Relaxed point defects in BeZnSi2As4 (I-4)

Each is one defect in a periodic cell, named by the atoms that it adds and removes. Nearby atoms may have rearranged, and its site needn't be the most stable one. Unless it was free, the lattice is the bulk crystal's, which may come from another functional.

Ta in place of one Si atom (As24Be6Si11TaZn6, charge +1), loosely relaxed in r2SCAN:
48
Lattice="2.732 -8.196 -5.4069 2.732 8.196 -5.4069 8.196 -2.732 5.4069" pbc="T T T"
Zn 5.477 -2.742 -8.137
Zn 5.435 2.736 -8.122
As 6.88 -4.053 -6.678
As 3.922 -1.424 -6.734
As 9.507 -1.39 -6.713
As 6.987 1.393 -6.738
As 4.029 4.09 -6.701
Si 5.47 -5.48 -5.413
Be 8.24 -2.755 -5.431
Ta 5.454 -0.011 -5.39
Si 10.926 -0.013 -5.414
As 6.873 -6.903 -4.142
As 4.094 -4.064 -4.107
As 9.534 -4.049 -4.13
As 6.877 -1.543 -4.059
As 12.296 -1.45 -4.115
As 9.562 1.427 -4.117
As 4.042 1.549 -4.073
As 6.834 4.052 -4.111
As 4.092 6.908 -4.118
Si 5.522 -8.212 -2.744
Zn 8.198 -5.48 -2.702
Si 5.457 -2.794 -2.652
Si 10.879 -2.724 -2.738
Zn 2.716 -0.027 -2.692
Zn 8.209 0.024 -2.698
Si 10.927 2.732 -2.698
Si 5.466 2.795 -2.665
As 9.622 -6.843 -1.3
As 6.78 -4.142 -1.272
As 4.183 -1.354 -1.298
As 9.622 -1.354 -1.297
As 1.297 1.347 -1.302
As 6.76 1.366 -1.308
As 9.635 4.119 -1.303
Be 10.892 -5.537 0.026
Be 5.482 -5.428 0.041
Si 2.73 -2.721 -0.006
Si 8.204 -2.738 0
Be 0.003 -0.001 0.002
Be 5.49 -0.006 -0.011
Be 10.874 0.05 -0.022
Si 8.194 2.745 -0.019
As 9.575 -4.182 1.29
As 6.839 -1.302 1.28
As 9.543 1.317 1.294
Zn 5.484 -2.725 2.687
Si 8.196 -0.009 2.706

Ta in place of one Si atom (As24Be6Si11TaZn6, charge -1, atomic moments summing to 1.3 μB), loosely relaxed in r2SCAN:
48
Lattice="2.732 -8.196 -5.4069 2.732 8.196 -5.4069 8.196 -2.732 5.4069" pbc="T T T"
Be 5.457 -0.003 -10.789
Zn 5.441 -2.729 -8.132
As 3.907 -1.458 -6.764
As 7.014 1.449 -6.755
As 6.875 -4.037 -6.686
As 9.484 -1.385 -6.718
As 4.038 4.09 -6.7
Si 5.469 -5.455 -5.415
Be 8.203 -2.74 -5.411
Ta 5.456 -0.004 -5.406
Si 10.914 -0.028 -5.409
As 6.89 -6.899 -4.175
As 9.51 -4.038 -4.157
As 4.089 -4.04 -4.114
As 12.278 -1.456 -4.098
As 9.564 1.413 -4.096
As 6.833 4.03 -4.105
As 4.106 6.909 -4.102
As 6.905 -1.537 -4.039
As 4 1.543 -4.045
Si 5.519 -8.152 -2.737
Zn 2.737 -5.473 -2.708
Zn 8.193 -5.472 -2.709
Si 5.503 -2.79 -2.665
Si 10.871 -2.772 -2.729
Zn 2.726 0 -2.685
Zn 8.209 -0.023 -2.692
Si 10.938 2.728 -2.695
Si 5.414 2.78 -2.68
As 9.608 -6.851 -1.301
As 4.192 -1.373 -1.308
As 9.654 -1.352 -1.289
As 1.282 1.347 -1.277
As 6.761 1.373 -1.337
As 9.634 4.11 -1.297
As 6.791 -4.144 -1.246
Be 10.891 -5.518 -0.01
Be 5.502 -5.45 0.033
Si 2.741 -2.721 0.003
Si 8.227 -2.731 -0.004
Be 5.502 -0.001 -0.037
Be 10.9 0.041 0.004
Si 8.174 2.737 -0.016
As 9.583 -4.181 1.296
As 6.837 -1.306 1.281
As 9.545 1.307 1.271
Zn 5.466 -2.732 2.697
Si 8.201 -0.008 2.705

Ta in place of one Si atom (As24Be6Si11TaZn6, charge -3), loosely relaxed in r2SCAN:
48
Lattice="2.732 -8.196 -5.4069 2.732 8.196 -5.4069 8.196 -2.732 5.4069" pbc="T T T"
Be 5.459 0.003 -10.781
Zn 5.432 -2.734 -8.137
As 3.874 -1.479 -6.795
As 6.862 -4.025 -6.692
As 9.473 -1.378 -6.717
As 6.972 1.448 -6.71
As 4.041 4.088 -6.671
Ta 5.438 -0.056 -5.485
Si 5.468 -5.435 -5.41
Be 8.169 -2.697 -5.421
Si 10.919 -0.036 -5.411
Be 2.751 2.718 -5.386
Be 8.222 2.746 -5.364
As 6.911 -6.904 -4.224
As 9.472 -3.999 -4.191
As 4.091 -4.007 -4.107
As 6.874 -1.479 -4.075
As 12.299 -1.448 -4.093
As 9.564 1.408 -4.095
As 4.07 1.456 -4.078
As 6.825 4.03 -4.092
As 4.105 6.917 -4.082
Si 10.842 -2.763 -2.752
Si 5.53 -8.108 -2.725
Zn 8.189 -5.461 -2.734
Zn 2.762 -5.448 -2.688
Zn 2.747 0.018 -2.676
Zn 8.221 -0.043 -2.691
Si 10.936 2.713 -2.672
Si 5.393 2.759 -2.677
Zn 8.186 5.466 -2.694
Si 5.525 -2.754 -2.646
As 6.781 1.371 -1.356
As 9.599 -6.837 -1.31
As 4.192 -1.374 -1.295
As 9.665 -1.361 -1.285
As 1.275 1.35 -1.276
As 9.636 4.102 -1.285
As 6.791 -4.169 -1.234
Be 5.518 0.007 -0.057
Be 10.883 -5.514 0.002
Si 2.751 -2.701 0.027
Si 8.227 -2.74 0.009
Si 8.171 2.717 0.01
As 9.584 -4.192 1.314
As 6.82 -1.302 1.281
As 9.583 1.261 1.253
Si 8.205 -0.009 2.708

Ta in place of one Si atom (As24Be6Si11TaZn6, charge -2, atomic moments summing to 0.7 μB), loosely relaxed in r2SCAN:
48
Lattice="2.732 -8.196 -5.4069 2.732 8.196 -5.4069 8.196 -2.732 5.4069" pbc="T T T"
Be 5.465 0.004 -10.791
Zn 5.437 -2.709 -8.129
As 3.894 -1.457 -6.756
As 6.875 -4.023 -6.69
As 9.483 -1.384 -6.729
As 6.989 1.443 -6.722
As 4.039 4.089 -6.698
Si 5.486 -5.444 -5.425
Be 8.206 -2.728 -5.426
Ta 5.448 -0.023 -5.42
Si 10.917 -0.035 -5.42
As 6.904 -6.902 -4.21
As 9.501 -4.032 -4.177
As 4.103 -4.041 -4.117
As 6.907 -1.519 -4.086
As 12.287 -1.444 -4.107
As 9.568 1.407 -4.099
As 4.03 1.527 -4.074
As 6.835 4.04 -4.115
As 4.109 6.914 -4.097
Si 5.519 -8.12 -2.731
Zn 2.763 -5.468 -2.699
Zn 8.196 -5.476 -2.728
Si 5.532 -2.787 -2.663
Si 10.872 -2.776 -2.748
Zn 2.762 0.012 -2.687
Zn 8.208 -0.039 -2.707
Si 5.408 2.789 -2.691
As 6.775 1.38 -1.36
As 9.609 -6.852 -1.309
As 4.205 -1.386 -1.307
As 9.655 -1.361 -1.298
As 1.297 1.347 -1.28
As 9.643 4.116 -1.305
As 6.799 -4.168 -1.238
Be 5.522 0.006 -0.061
Be 5.498 -5.453 0.034
Be 10.896 -5.526 -0.01
Si 2.743 -2.708 -0.001
Si 8.24 -2.745 -0.009
Be 10.908 0.027 0.001
Si 8.182 2.737 -0.027
As 9.601 -4.179 1.298
As 6.851 -1.304 1.269
As 9.561 1.307 1.26
Si 8.213 -5.47 2.71
Zn 5.469 -2.723 2.688
Si 8.217 -0.007 2.702

Ta in place of one Si atom (As24Be6Si11TaZn6, atomic moments summing to 0.7 μB), loosely relaxed in r2SCAN:
48
Lattice="2.732 -8.196 -5.4069 2.732 8.196 -5.4069 8.196 -2.732 5.4069" pbc="T T T"
Be 5.465 -0.003 -10.799
Zn 5.465 -2.729 -8.134
Zn 5.447 2.73 -8.127
As 3.928 -1.42 -6.765
As 6.99 1.413 -6.776
As 6.881 -4.033 -6.672
As 9.497 -1.385 -6.718
As 4.027 4.081 -6.703
Si 5.474 -5.465 -5.415
Be 8.218 -2.728 -5.413
Ta 5.462 0 -5.394
Si 10.92 -0.016 -5.415
Be 8.207 2.745 -5.369
As 6.888 -6.902 -4.166
As 4.088 -4.056 -4.116
As 9.517 -4.04 -4.143
As 12.283 -1.449 -4.113
As 9.555 1.414 -4.107
As 6.831 4.042 -4.109
As 4.106 6.903 -4.116
As 6.871 -1.539 -4.029
As 4.036 1.543 -4.038
Si 5.527 -8.182 -2.748
Zn 8.195 -5.477 -2.707
Si 5.473 -2.812 -2.651
Si 10.867 -2.739 -2.736
Zn 2.722 -0.015 -2.686
Zn 8.203 -0.002 -2.688
Si 10.928 2.726 -2.699
Si 5.442 2.803 -2.662
As 9.622 -6.844 -1.305
As 6.781 -4.157 -1.25
As 4.187 -1.371 -1.305
As 9.628 -1.358 -1.283
As 1.292 1.349 -1.286
As 6.763 1.377 -1.321
As 9.637 4.116 -1.3
Be 10.908 -5.52 0.001
Si 2.733 -2.728 -0.01
Si 8.212 -2.743 0.007
Be 5.499 -0.004 -0.03
Be 10.89 0.031 -0.001
Si 8.185 2.745 -0.017
As 9.584 -4.187 1.294
As 6.837 -1.302 1.281
As 9.55 1.316 1.285
Zn 5.475 -2.729 2.691
Si 8.205 -0.008 2.703

Ta in place of one Si atom (As24Be6Si11TaZn6, charge +1), relaxed in HSE06:
48
Lattice="2.732 -8.196 -5.4069 2.732 8.196 -5.4069 8.196 -2.732 5.4069" pbc="T T T"
Zn 5.479 -2.739 -8.135
Zn 5.433 2.726 -8.112
As 6.889 -4.058 -6.673
As 3.918 -1.407 -6.715
As 9.499 -1.38 -6.709
As 6.997 1.379 -6.717
As 4.022 4.095 -6.694
Si 5.471 -5.479 -5.411
Be 8.244 -2.755 -5.435
Ta 5.454 -0.007 -5.388
Si 10.927 -0.011 -5.414
As 6.87 -6.911 -4.148
As 4.093 -4.064 -4.106
As 9.538 -4.042 -4.134
As 6.862 -1.552 -4.083
As 12.294 -1.456 -4.125
As 9.564 1.435 -4.124
As 4.051 1.554 -4.092
As 6.826 4.046 -4.115
As 4.095 6.914 -4.124
Si 5.516 -8.21 -2.744
Zn 8.194 -5.475 -2.698
Si 5.453 -2.791 -2.656
Si 10.884 -2.723 -2.739
Zn 2.718 -0.027 -2.697
Zn 8.208 0.018 -2.708
Si 10.929 2.732 -2.701
Si 5.466 2.788 -2.666
As 9.631 -6.846 -1.297
As 6.768 -4.13 -1.262
As 4.19 -1.357 -1.294
As 9.629 -1.362 -1.294
As 1.295 1.352 -1.296
As 6.756 1.365 -1.305
As 9.645 4.109 -1.294
Be 10.894 -5.539 0.028
Be 5.482 -5.424 0.046
Si 2.73 -2.718 -0.007
Si 8.203 -2.735 0.003
Be 0.005 0 -0.001
Be 5.49 -0.005 -0.009
Be 10.869 0.052 -0.025
Si 8.191 2.743 -0.02
As 9.573 -4.189 1.28
As 6.837 -1.296 1.28
As 9.54 1.314 1.291
Zn 5.482 -2.73 2.695
Si 8.198 -0.01 2.705

Ta in place of one Si atom (As24Be6Si11TaZn6, atomic moments summing to 0.7 μB), relaxed in HSE06:
48
Lattice="2.732 -8.196 -5.4069 2.732 8.196 -5.4069 8.196 -2.732 5.4069" pbc="T T T"
Be 5.465 -0.001 -10.803
Zn 5.466 -2.731 -8.134
Zn 5.45 2.722 -8.121
As 3.927 -1.411 -6.751
As 6.995 1.399 -6.757
As 6.889 -4.041 -6.666
As 9.487 -1.375 -6.711
As 4.024 4.086 -6.695
Si 5.471 -5.466 -5.412
Be 8.216 -2.727 -5.414
Ta 5.456 0.003 -5.395
Si 10.923 -0.015 -5.417
Be 8.207 2.743 -5.367
As 6.882 -6.91 -4.171
As 4.091 -4.05 -4.116
As 9.523 -4.029 -4.15
As 6.855 -1.54 -4.053
As 12.28 -1.457 -4.121
As 9.56 1.419 -4.115
As 4.048 1.549 -4.057
As 6.825 4.034 -4.114
As 4.107 6.912 -4.122
Si 5.52 -8.182 -2.747
Zn 8.193 -5.471 -2.708
Si 5.472 -2.804 -2.654
Si 10.875 -2.741 -2.735
Zn 2.73 -0.011 -2.69
Zn 8.205 -0.011 -2.697
Si 10.93 2.723 -2.7
Si 5.443 2.797 -2.663
As 9.63 -6.843 -1.299
As 4.194 -1.374 -1.296
As 9.638 -1.368 -1.277
As 1.289 1.353 -1.284
As 6.76 1.377 -1.317
As 9.645 4.108 -1.295
As 6.768 -4.149 -1.243
Be 10.91 -5.516 0.005
Si 2.734 -2.725 -0.006
Si 8.208 -2.743 0.009
Be 5.499 -0.002 -0.027
Be 10.89 0.031 -0.003
Si 8.185 2.744 -0.016
As 9.58 -4.19 1.29
As 6.837 -1.296 1.28
As 9.547 1.308 1.279
Zn 5.472 -2.73 2.695
Si 8.203 -0.008 2.704

Ta in place of one Si atom (As24Be6Si11TaZn6, charge -1, atomic moments summing to 1.3 μB), relaxed in HSE06:
48
Lattice="2.732 -8.196 -5.4069 2.732 8.196 -5.4069 8.196 -2.732 5.4069" pbc="T T T"
Be 5.458 -0.003 -10.791
Zn 5.442 -2.727 -8.128
As 3.9 -1.448 -6.75
As 6.883 -4.044 -6.677
As 9.472 -1.377 -6.711
As 7.018 1.435 -6.731
As 4.032 4.095 -6.694
Si 5.465 -5.457 -5.413
Be 8.198 -2.74 -5.407
Ta 5.45 -0.009 -5.411
Si 10.916 -0.032 -5.409
As 6.881 -6.91 -4.18
As 9.515 -4.03 -4.165
As 4.095 -4.031 -4.117
As 6.891 -1.538 -4.059
As 12.281 -1.462 -4.102
As 9.567 1.415 -4.105
As 4.019 1.549 -4.069
As 6.823 4.023 -4.113
As 4.11 6.917 -4.108
Si 5.51 -8.149 -2.731
Zn 2.748 -5.477 -2.701
Zn 8.191 -5.468 -2.711
Si 5.504 -2.784 -2.668
Si 10.876 -2.772 -2.73
Zn 2.737 0.013 -2.694
Zn 8.21 -0.036 -2.699
Si 10.935 2.725 -2.697
Si 5.414 2.777 -2.68
As 9.614 -6.853 -1.293
As 4.199 -1.371 -1.306
As 9.665 -1.364 -1.278
As 1.276 1.351 -1.274
As 6.757 1.372 -1.337
As 9.641 4.102 -1.291
As 6.781 -4.136 -1.237
Be 5.503 -5.451 0.033
Be 10.893 -5.513 -0.008
Si 2.743 -2.718 -0.002
Si 8.225 -2.731 0.003
Be 5.502 0.002 -0.036
Be 10.903 0.041 0.006
Si 8.172 2.734 -0.017
As 9.581 -4.185 1.294
As 6.837 -1.298 1.279
As 9.542 1.301 1.266
Zn 5.463 -2.732 2.698
Si 8.199 -0.006 2.705

Ta in place of one Si atom (As24Be6Si11TaZn6, charge -2, atomic moments summing to 0.7 μB), relaxed in HSE06:
48
Lattice="2.732 -8.196 -5.4069 2.732 8.196 -5.4069 8.196 -2.732 5.4069" pbc="T T T"
Be 5.467 0.003 -10.795
Zn 5.441 -2.704 -8.12
As 6.887 -4.029 -6.68
As 3.884 -1.449 -6.743
As 9.471 -1.373 -6.719
As 6.997 1.43 -6.699
As 4.037 4.097 -6.692
Si 5.482 -5.445 -5.424
Be 8.201 -2.726 -5.419
Ta 5.44 -0.029 -5.43
Si 10.92 -0.038 -5.417
As 6.896 -6.913 -4.215
As 9.506 -4.027 -4.187
As 4.11 -4.031 -4.118
As 6.891 -1.519 -4.104
As 12.288 -1.456 -4.11
As 9.572 1.408 -4.107
As 4.045 1.534 -4.097
As 6.826 4.029 -4.123
As 4.115 6.925 -4.101
Si 5.515 -8.116 -2.726
Zn 2.77 -5.475 -2.694
Zn 8.194 -5.473 -2.731
Si 5.535 -2.781 -2.667
Si 10.875 -2.778 -2.748
Zn 8.209 -0.054 -2.714
Zn 2.766 0.023 -2.698
Si 5.404 2.786 -2.694
As 6.77 1.379 -1.362
As 9.614 -6.853 -1.301
As 4.213 -1.384 -1.307
As 9.669 -1.37 -1.286
As 1.29 1.354 -1.278
As 9.648 4.108 -1.3
As 6.791 -4.159 -1.232
Be 5.523 0.008 -0.06
Be 5.501 -5.455 0.033
Be 10.897 -5.522 -0.008
Si 2.746 -2.704 -0.003
Si 8.239 -2.744 -0.005
Be 10.912 0.03 0.005
Si 8.179 2.731 -0.028
As 9.595 -4.185 1.296
As 6.852 -1.298 1.267
As 9.559 1.303 1.257
Si 8.21 -5.474 2.707
Zn 5.463 -2.723 2.69
Si 8.213 -0.003 2.702

Ta in place of one Si atom (As24Be6Si11TaZn6, charge -3), relaxed in HSE06:
48
Lattice="2.732 -8.196 -5.4069 2.732 8.196 -5.4069 8.196 -2.732 5.4069" pbc="T T T"
Be 5.458 -0.001 -10.787
Zn 5.439 -2.732 -8.137
As 3.861 -1.479 -6.789
As 6.872 -4.032 -6.684
As 9.466 -1.364 -6.707
As 6.983 1.438 -6.686
As 4.039 4.1 -6.662
Ta 5.431 -0.065 -5.504
Si 5.466 -5.438 -5.407
Be 8.169 -2.695 -5.42
Si 10.925 -0.038 -5.404
Be 2.751 2.724 -5.387
As 6.904 -6.915 -4.225
As 9.474 -3.992 -4.202
As 4.098 -4.005 -4.105
As 6.858 -1.483 -4.096
As 12.302 -1.46 -4.095
As 9.564 1.405 -4.098
As 4.083 1.465 -4.101
As 6.814 4.017 -4.103
As 4.112 6.932 -4.086
Si 10.845 -2.766 -2.756
Si 5.526 -8.104 -2.72
Zn 2.766 -5.457 -2.678
Zn 8.189 -5.458 -2.735
Si 5.527 -2.749 -2.652
Zn 8.213 -0.062 -2.696
Zn 2.758 0.036 -2.681
Si 10.935 2.71 -2.678
Si 5.388 2.757 -2.681
Zn 8.177 5.463 -2.695
As 6.773 1.371 -1.356
As 9.606 -6.838 -1.3
As 4.201 -1.372 -1.295
As 9.675 -1.374 -1.274
As 1.267 1.36 -1.271
As 9.637 4.091 -1.284
As 6.784 -4.156 -1.229
Be 5.519 0.007 -0.054
Be 10.885 -5.513 0.008
Be 5.499 -5.45 0.043
Si 2.755 -2.693 0.028
Si 8.224 -2.741 0.016
Si 8.165 2.715 0.009
As 9.578 1.26 1.246
As 9.585 -4.191 1.316
As 6.824 -1.297 1.283
Si 8.202 -0.002 2.707
